Relaxed structures: Pnma LaInO3(100) on Fm-3m Ba2MgWO6(110)

1 cell of LaInO3(100) on 1 of Ba2MgWO6(110), with [001] along [1-10]; the film is strained by −0.2% and −1.8% in the plane and +1.1% along its normal. The learned potential PET-MAD placed the film on the substrate, for up to three pairs of terminations. DFT then relaxed up to 6 Å on each side of the interface, with the rest of the substrate held and the rest of the film rigid, and the same atoms of each slab alone.

The interface (14 Ba, 14 In, 14 La, 7 Mg, 84 O and 7 W atoms), relaxed in r2SCAN+rVV10:
140
Lattice="5.7104 0 0 0 8.0757 0 0 0 53.76" pbc="T T F"
O 1.409 4.038 6.594
O 4.299 4.038 6.594
W 5.709 4.04 7.697
O 5.707 2.029 7.843
O 5.709 6.047 7.84
Ba 2.855 2.199 7.878
Ba 2.856 5.879 7.88
Mg 5.709 0.002 8.17
O 4.342 4.039 9.249
O 1.367 4.038 9.25
O 1.541 8.074 9.319
O 4.168 8.073 9.319
O 2.855 1.92 10.731
Ba 0.001 2.101 10.691
Mg 2.855 4.038 10.707
Ba 0 5.977 10.692
O 2.853 6.156 10.733
W 2.856 0.001 10.75
O 1.49 0 12.088
O 4.22 0 12.088
O 1.365 4.038 12.213
O 4.346 4.038 12.213
Mg 0 0 13.578
Ba 2.855 2.019 13.578
O 0 2.108 13.578
W 0 4.038 13.578
O 0 5.968 13.578
Ba 2.855 6.057 13.578
O 1.365 4.038 14.943
O 4.346 4.038 14.943
O 1.49 0 15.069
O 4.22 0 15.069
W 2.855 0 16.433
O 2.855 1.93 16.433
Ba 0 2.019 16.433
Mg 2.855 4.038 16.433
Ba 0 6.057 16.433
O 2.855 6.146 16.433
O 1.49 0 17.798
O 4.22 0 17.798
O 1.365 4.038 17.924
O 4.346 4.038 17.924
Mg 0 0 19.289
Ba 2.855 2.019 19.289
O 0 2.108 19.289
W 0 4.038 19.289
O 0 5.968 19.289
Ba 2.855 6.057 19.289
O 1.365 4.038 20.653
O 4.346 4.038 20.653
O 1.477 0 20.83
O 4.221 0 20.822
O 2.852 1.918 22.135
Mg 2.859 4.038 22.136
O 2.852 6.158 22.135
W 2.853 0 22.164
Ba 5.708 2.04 22.175
Ba 5.708 6.036 22.175
O 1.322 4.038 23.53
O 1.524 0 23.605
O 4.204 0 23.584
O 4.345 4.038 23.622
Ba 2.889 2.089 24.934
Ba 2.889 5.987 24.935
Mg 5.704 0 25.033
O 5.7 2.085 25.03
W 0.056 4.038 25.028
O 5.701 5.991 25.03
O 1.519 4.038 26.107
O 4.422 4.038 26.368
O 5.255 0 27.322
O 2.202 1.687 27.373
O 2.202 6.388 27.374
In 0.303 1.935 28.162
La 2.975 4.038 28.208
In 0.303 6.14 28.163
La 3.113 0 28.632
O 0.646 4.038 28.617
O 4.299 2.325 29.404
O 4.299 5.75 29.404
O 1.334 1.55 30.103
O 1.334 6.526 30.104
La 0.149 4.037 30.91
O 3.774 0 31.054
In 3.116 1.992 31.256
In 3.117 6.084 31.256
O 2.526 4.038 31.352
La 0.36 0 31.614
O 4.823 2.505 32.467
O 4.824 5.571 32.466
O 1.997 1.553 33.073
O 2.001 6.521 33.077
La 3.187 4.038 33.916
O 5.301 0 33.972
In 0.247 2.019 34.255
In 0.246 6.057 34.254
O 0.903 4.038 34.535
La 3.016 0 34.592
O 4.207 2.487 35.434
O 4.204 5.589 35.435
O 1.352 1.552 36.076
O 1.349 6.521 36.079
La 0.162 4.038 36.919
O 3.759 0 36.975
In 3.103 2.019 37.257
In 3.103 6.057 37.256
O 2.446 4.038 37.538
La 0.333 0.001 37.594
O 4.854 2.486 38.436
O 4.855 5.59 38.438
O 1.997 1.553 39.078
O 2.001 6.521 39.082
La 3.187 4.038 39.921
O 5.301 0 39.977
In 0.247 2.019 40.26
In 0.246 6.057 40.259
O 0.903 4.038 40.54
La 3.016 0 40.597
O 4.207 2.487 41.439
O 4.204 5.589 41.44
O 1.352 1.552 42.08
O 1.349 6.521 42.084
La 0.165 4.038 42.882
O 3.719 0 43.073
In 3.084 2.036 43.282
In 3.083 6.04 43.281
La 0.368 0.001 43.642
O 2.446 4.038 43.594
O 4.904 2.437 44.331
O 4.902 5.635 44.334
O 1.953 1.55 45.12
O 1.954 6.528 45.121
La 3.167 4.039 46.051
O 5.552 8.074 46.122
In 0.164 2.13 46.196
In 0.163 5.946 46.196
La 3.233 0.001 46.53
O 0.914 4.038 46.608
O 4.019 2.164 47.153
O 4.017 5.913 47.154

The strained slab of Pnma LaInO3(100) alone (14 In, 14 La and 42 O atoms), relaxed in r2SCAN+rVV10:
70
Lattice="5.7104 0 0 0 8.0757 0 0 0 33.6" pbc="T T F"
O 2.186 1.878 6.92
O 2.186 6.199 6.922
O 5.291 0 7.436
La 2.978 4.039 7.552
In 0.321 1.911 7.861
O 0.617 4.038 7.903
In 0.321 6.166 7.862
La 3.039 0.002 8.009
O 4.25 2.48 8.948
O 4.25 5.595 8.949
O 1.293 1.6 9.719
O 1.291 6.473 9.721
La 0.114 4.038 10.432
O 3.751 0 10.461
In 3.108 2.001 10.777
In 3.109 6.075 10.778
O 2.469 4.038 10.95
La 0.319 0 11.17
O 4.823 2.499 11.993
O 4.824 5.576 11.993
O 1.992 1.552 12.611
O 1.996 6.521 12.615
O 5.295 0 13.511
La 3.182 4.038 13.454
In 0.241 2.018 13.793
In 0.241 6.057 13.792
La 3.011 0 14.13
O 0.898 4.038 14.074
O 4.202 2.487 14.972
O 4.199 5.589 14.973
O 1.347 1.552 15.614
O 1.343 6.521 15.617
O 3.754 0 16.513
La 0.157 4.038 16.457
In 3.097 2.018 16.795
In 3.097 6.057 16.795
La 0.327 0 17.133
O 2.441 4.038 17.076
O 4.848 2.486 17.974
O 4.85 5.589 17.976
O 1.992 1.552 18.616
O 1.996 6.521 18.62
O 5.295 0 19.515
La 3.182 4.038 19.459
In 0.241 2.018 19.798
In 0.241 6.057 19.797
La 3.011 0 20.135
O 0.898 4.038 20.078
O 4.202 2.487 20.977
O 4.199 5.589 20.978
O 1.347 1.552 21.619
O 1.343 6.521 21.622
La 0.16 4.038 22.42
O 3.713 0 22.611
In 3.079 2.036 22.82
In 3.078 6.04 22.82
O 2.441 4.037 23.133
La 0.363 0 23.181
O 4.899 2.436 23.869
O 4.897 5.635 23.872
O 1.947 1.55 24.658
O 1.949 6.528 24.659
La 3.161 4.039 25.589
In 0.158 2.13 25.734
In 0.157 5.946 25.735
O 5.546 8.074 25.66
La 3.227 0.001 26.068
O 0.909 4.038 26.146
O 4.013 2.163 26.692
O 4.012 5.913 26.692
